Relaxed structures: Ti8Nb2CrSb5

In Ti8Nb2CrSb5, one Sb atom in 10 (next to 2 Nb and 8 Ti) was replaced by Sn or Bi. All runs used one cell of 32 atoms, in which the atoms and the lattice relaxed.

Ti8Nb2CrSb5 (C2), relaxed in r2SCAN:
{"group": "C2", "cell": {"a": 11.738, "b": 10.468, "c": 5.311, "beta": 116.9}, "sites": [["Cr", "2a", 0, 0.0001, 0], ["Nb", "2a", 0, 0.4999, 0], ["Nb", "2b", 0, 0.5, 0.5], ["Sb", "2b", 0, 0, 0.5], ["Sb", "4c", 0.1676, 0.6676, 0.9176], ["Sb", "4c", 0.1676, 0.3324, 0.4177], ["Ti", "4c", 0.0713, 0.7835, 0.3067], ["Ti", "4c", 0.0713, 0.2165, 0.836], ["Ti", "4c", 0.2165, 0.0713, 0.4519], ["Ti", "4c", 0.2165, 0.9287, 0.9811]]}

Ti8Nb2CrSb5 (C2), relaxed in PBEsol:
{"group": "C2", "cell": {"a": 11.641, "b": 10.393, "c": 5.244, "beta": 116.77}, "sites": [["Cr", "2a", 0, 0.9999, 0], ["Nb", "2a", 0, 0.5, 0], ["Nb", "2b", 0, 0.5, 0.5], ["Sb", "2b", 0, 0, 0.5], ["Sb", "4c", 0.1681, 0.332, 0.4181], ["Sb", "4c", 0.1681, 0.6681, 0.9181], ["Ti", "4c", 0.0714, 0.2168, 0.8354], ["Ti", "4c", 0.0714, 0.7832, 0.3072], ["Ti", "4c", 0.2168, 0.0714, 0.4526], ["Ti", "4c", 0.2168, 0.9287, 0.9808]]}

Ti8Nb2CrSb5 (C2), relaxed in HSE06:
{"group": "C2", "cell": {"a": 11.671, "b": 10.404, "c": 5.292, "beta": 116.94}, "sites": [["Cr", "2a", 0, 0.0003, 0], ["Nb", "2a", 0, 0.4998, 0], ["Nb", "2b", 0, 0.5001, 0.5], ["Sb", "2b", 0, 0, 0.5], ["Sb", "4c", 0.1674, 0.6673, 0.9175], ["Sb", "4c", 0.1674, 0.3326, 0.4175], ["Ti", "4c", 0.0712, 0.7836, 0.3066], ["Ti", "4c", 0.0712, 0.2163, 0.8359], ["Ti", "4c", 0.2162, 0.0712, 0.4514], ["Ti", "4c", 0.2164, 0.9288, 0.9807]]}

Ti8Nb2CrSb5 (C2), relaxed in HSE12:
{"group": "C2", "cell": {"a": 11.648, "b": 10.38, "c": 5.289, "beta": 116.98}, "sites": [["Cr", "2a", 0, 0.0004, 0], ["Nb", "2a", 0, 0.4998, 0], ["Nb", "2b", 0, 0.5001, 0.5], ["Sb", "2b", 0, 0, 0.5], ["Sb", "4c", 0.1674, 0.6674, 0.9175], ["Sb", "4c", 0.1674, 0.3326, 0.4175], ["Ti", "4c", 0.0711, 0.7834, 0.3066], ["Ti", "4c", 0.0712, 0.2165, 0.8357], ["Ti", "4c", 0.2164, 0.0711, 0.4516], ["Ti", "4c", 0.2166, 0.9288, 0.9808]]}

Sn substituting for Sb (next to 2 Nb and 8 Ti) in Ti8Nb2CrSb5 (C2), 1 in 10, relaxed in r2SCAN:
32
Lattice="5.2353 -5.2355 2.6469 5.245 5.2426 -2.6521 -0.0052 0.0045 10.6068" pbc="T T T"
Ti 5.981 2.973 -1.41
Cr 0.004 0 0
Nb 5.25 0.007 0.005
Sb 5.245 5.24 -0.001
Ti 8.208 -0.742 1.243
Ti 2.264 0.76 1.248
Sn 3.476 -1.759 1.326
Sb 7.005 1.771 1.31
Ti 4.495 2.974 1.41
Nb 5.245 0.021 2.642
Ti 4.491 -2.968 3.888
Ti 5.989 2.977 3.897
Sb 6.993 -1.745 3.97
Sb 3.482 1.763 3.974
Ti 2.272 -0.742 4.051
Ti 8.213 0.757 4.057
Nb 5.241 0.008 5.299
Ti 8.204 -0.741 6.547
Ti 2.263 0.751 6.549
Sb 3.481 -1.75 6.624
Sb 6.995 1.764 6.639
Ti 5.984 -2.968 6.704
Ti 4.487 2.973 6.7
Sb 10.472 0.01 7.95
Cr 5.234 -5.23 7.95
Nb 5.236 0.005 7.954
Ti 4.483 -2.964 9.2
Sb 6.987 -1.754 9.283
Sb 3.48 1.757 9.28
Ti 2.258 -0.745 9.37
Ti 8.203 0.746 9.355
Ti 5.987 -2.969 12.008

Sn substituting for Sb (next to 2 Nb and 8 Ti) in Ti8Nb2CrSb5 (C2), 1 in 10, relaxed in PBEsol:
32
Lattice="5.1992 -5.1991 2.6131 5.2079 5.2057 -2.6175 -0.0044 0.0043 10.4698" pbc="T T T"
Ti 5.937 2.951 -1.39
Cr 0.004 0.002 0
Nb 5.214 0.009 0.007
Ti 8.149 -0.738 1.231
Ti 2.249 0.755 1.232
Sn 3.447 -1.752 1.308
Sb 6.962 1.764 1.295
Ti 4.464 2.952 1.388
Sb 0 -0.001 2.617
Nb 5.209 0.021 2.606
Ti 4.461 -2.944 3.841
Ti 5.948 2.954 3.849
Sb 6.95 -1.737 3.918
Sb 3.453 1.755 3.922
Ti 2.257 -0.736 3.998
Ti 8.154 0.752 4.002
Nb 5.204 0.007 5.23
Sb 3.452 -1.743 6.54
Ti 8.145 -0.736 6.466
Ti 2.25 0.745 6.466
Ti 5.943 -2.943 6.615
Sb 6.95 1.755 6.552
Ti 4.456 2.949 6.612
Cr 5.198 -5.195 7.848
Sb 10.4 0.008 7.848
Nb 5.201 0.004 7.853
Ti 4.451 -2.943 9.083
Sb 6.943 -1.748 9.166
Ti 2.245 -0.741 9.246
Ti 8.146 0.738 9.234
Sb 3.451 1.749 9.16
Ti 5.946 -2.948 11.852

Sn substituting for Sb (next to 2 Nb and 8 Ti) in Ti8Nb2CrSb5 (C2), 1 in 10, relaxed in HSE06:
32
Lattice="5.2022 -5.2029 2.6347 5.215 5.2112 -2.6437 -0.0091 0.0068 10.5704" pbc="T T T"
Ti 5.945 2.958 -1.41
Cr 0.015 0.003 -0.001
Nb 5.225 0.011 0.001
Sb 5.213 5.204 -0.001
Ti 8.156 -0.736 1.234
Ti 2.242 0.758 1.243
Sn 3.461 -1.743 1.322
Sb 6.962 1.76 1.304
Ti 4.468 2.953 1.405
Nb 5.217 0.03 2.633
Ti 4.464 -2.951 3.877
Ti 5.951 2.959 3.887
Sb 6.946 -1.729 3.954
Ti 2.255 -0.735 4.039
Ti 8.166 0.753 4.042
Sb 3.461 1.751 3.958
Nb 5.208 0.009 5.279
Ti 8.15 -0.735 6.523
Ti 2.243 0.747 6.528
Sb 3.459 -1.736 6.597
Sb 6.946 1.753 6.612
Ti 5.944 -2.954 6.677
Ti 4.457 2.957 6.672
Cr 5.202 -5.185 7.92
Nb 5.201 0.008 7.923
Sb 10.403 0.013 7.918
Ti 4.452 -2.949 9.16
Sb 3.46 1.746 9.245
Sb 6.938 -1.739 9.25
Ti 2.234 -0.737 9.337
Ti 8.146 0.745 9.316
Ti 5.949 -2.954 11.964

Sn substituting for Sb (next to 2 Nb and 8 Ti) in Ti8Nb2CrSb5 (C2), 1 in 10, relaxed in HSE12:
32
Lattice="5.1887 -5.1897 2.6313 5.2036 5.1984 -2.6433 -0.0121 0.0087 10.5666" pbc="T T T"
Ti 5.932 2.949 -1.411
Cr 0.023 0.004 -0.001
Nb 5.215 0.012 -0.001
Sb 5.2 5.19 -0.001
Ti 8.132 -0.734 1.232
Ti 2.237 0.757 1.243
Sn 3.454 -1.737 1.322
Sb 6.947 1.757 1.302
Ti 4.458 2.94 1.403
Nb 5.205 0.035 2.632
Ti 4.452 -2.941 3.876
Ti 5.936 2.948 3.888
Sb 6.928 -1.723 3.952
Ti 2.252 -0.733 4.036
Ti 8.145 0.751 4.038
Sb 3.451 1.747 3.955
Nb 5.193 0.01 5.277
Ti 8.124 -0.732 6.521
Ti 2.237 0.746 6.526
Sb 3.448 -1.732 6.591
Sb 6.927 1.75 6.608
Ti 5.927 -2.946 6.672
Ti 4.443 2.948 6.666
Cr 5.187 -5.162 7.915
Nb 5.185 0.01 7.918
Sb 10.374 0.015 7.912
Ti 4.439 -2.939 9.154
Sb 6.919 -1.733 9.245
Sb 3.45 1.744 9.241
Ti 2.226 -0.733 9.333
Ti 8.118 0.746 9.306
Ti 5.932 -2.944 11.956

Bi substituting for Sb (next to 2 Nb and 8 Ti) in Ti8Nb2CrSb5 (C2), 1 in 10, relaxed in r2SCAN:
32
Lattice="5.2441 -5.2445 2.6608 5.2473 5.2482 -2.6597 0.0011 -0.0016 10.6377" pbc="T T T"
Cr 5.248 5.246 -2.659
Ti 5.957 2.97 -1.419
Nb 5.285 0.037 -0.005
Sb 5.247 5.236 0.002
Ti 2.244 0.782 1.241
Bi 3.481 -1.765 1.328
Ti 8.212 -0.746 1.255
Sb 7.028 1.779 1.337
Ti 4.504 2.967 1.413
Nb 5.274 0.042 2.666
Ti 4.516 -2.976 3.946
Ti 5.996 2.975 3.918
Sb 7.008 -1.74 3.985
Sb 3.486 1.763 3.993
Ti 2.258 -0.73 4.098
Ti 8.225 0.758 4.064
Cr 0.001 -0.002 5.319
Nb 5.246 0.003 5.318
Ti 8.216 -0.745 6.569
Ti 2.268 0.744 6.582
Sb 7.001 1.76 6.642
Ti 5.995 -2.976 6.712
Sb 3.491 -1.754 6.651
Ti 4.493 2.971 6.722
Nb 5.256 0 7.98
Sb 10.479 0 7.978
Ti 4.499 -2.998 9.195
Sb 6.992 -1.777 9.315
Sb 3.488 1.747 9.304
Ti 2.26 -0.746 9.358
Ti 8.208 0.705 9.394
Ti 6.021 -3.004 12.063

Bi substituting for Sb (next to 2 Nb and 8 Ti) in Ti8Nb2CrSb5 (C2), 1 in 10, relaxed in PBEsol:
32
Lattice="5.2068 -5.207 2.6283 5.2093 5.2106 -2.626 0.0023 -0.0024 10.504" pbc="T T T"
Ti 5.914 2.946 -1.396
Cr 0.001 0 0
Nb 5.245 0.036 -0.004
Sb 5.209 5.201 0.002
Ti 8.152 -0.743 1.243
Ti 2.231 0.776 1.228
Bi 3.451 -1.757 1.311
Sb 6.982 1.769 1.321
Ti 4.472 2.945 1.391
Nb 5.236 0.039 2.632
Cr 5.211 5.208 2.626
Ti 4.484 -2.951 3.897
Sb 6.964 -1.732 3.936
Sb 3.458 1.755 3.943
Ti 5.955 2.951 3.871
Ti 2.243 -0.726 4.045
Ti 8.163 0.753 4.013
Nb 5.208 0.003 5.251
Ti 8.156 -0.741 6.491
Ti 2.255 0.738 6.5
Ti 5.953 -2.951 6.628
Sb 3.462 -1.747 6.568
Sb 6.955 1.752 6.559
Ti 4.46 2.948 6.637
Nb 5.219 -0.002 7.88
Sb 10.407 -0.001 7.879
Ti 4.467 -2.976 9.083
Sb 6.947 -1.769 9.199
Ti 2.249 -0.742 9.239
Sb 3.459 1.738 9.186
Ti 8.15 0.699 9.274
Ti 5.979 -2.98 11.909

Bi substituting for Sb (next to 2 Nb and 8 Ti) in Ti8Nb2CrSb5 (C2), 1 in 10, relaxed in HSE06:
32
Lattice="5.2121 -5.2127 2.6483 5.2165 5.2166 -2.6494 -0.001 -0.0003 10.5948" pbc="T T T"
Ti 5.923 2.956 -1.417
Nb 5.259 0.036 -0.006
Sb 5.215 5.202 0.001
Ti 8.159 -0.74 1.25
Ti 2.226 0.778 1.237
Bi 3.466 -1.749 1.324
Sb 6.984 1.769 1.33
Ti 4.477 2.948 1.407
Nb 5.243 0.049 2.654
Ti 4.487 -2.961 3.929
Ti 5.958 2.958 3.903
Sb 6.96 -1.724 3.967
Ti 8.178 0.752 4.047
Sb 3.465 1.751 3.977
Ti 2.244 -0.724 4.079
Nb 5.211 0.005 5.296
Ti 8.166 -0.739 6.54
Sb 3.47 -1.741 6.623
Ti 2.251 0.739 6.556
Sb 6.955 1.747 6.614
Ti 5.956 -2.961 6.682
Ti 4.467 2.953 6.692
Cr 5.213 -5.21 7.945
Nb 5.224 -0.001 7.946
Sb 10.413 0.002 7.943
Ti 4.471 -2.978 9.158
Sb 6.948 -1.764 9.276
Ti 2.239 -0.741 9.323
Sb 3.471 1.734 9.266
Ti 8.155 0.703 9.352
Cr 0.005 -0.004 10.595
Ti 5.984 -2.989 12.013

Bi substituting for Sb (next to 2 Nb and 8 Ti) in Ti8Nb2CrSb5 (C2), 1 in 10, relaxed in HSE12:
32
Lattice="5.1998 -5.2004 2.6454 5.2049 5.2044 -2.6475 -0.002 0.0007 10.5872" pbc="T T T"
Ti 5.91 2.949 -1.418
Nb 5.25 0.036 -0.006
Sb 5.202 5.188 0.001
Ti 8.136 -0.737 1.249
Ti 2.221 0.778 1.236
Bi 3.46 -1.744 1.323
Sb 6.969 1.767 1.329
Ti 4.467 2.938 1.406
Nb 5.231 0.053 2.651
Ti 4.476 -2.952 3.926
Ti 5.943 2.949 3.902
Sb 6.943 -1.719 3.964
Ti 8.159 0.75 4.043
Sb 3.456 1.748 3.974
Ti 2.242 -0.722 4.073
Nb 5.197 0.005 5.292
Ti 8.144 -0.736 6.536
Sb 3.46 -1.737 6.616
Ti 2.247 0.737 6.553
Sb 6.938 1.742 6.609
Ti 5.942 -2.952 6.676
Ti 4.456 2.944 6.685
Cr 5.199 -5.195 7.939
Nb 5.211 -0.002 7.939
Sb 10.387 0.004 7.936
Ti 4.46 -2.967 9.151
Sb 6.932 -1.76 9.269
Ti 2.233 -0.738 9.317
Ti 8.13 0.703 9.343
Sb 3.463 1.73 9.258
Cr 0.008 -0.003 10.587
Ti 5.97 -2.98 12.003
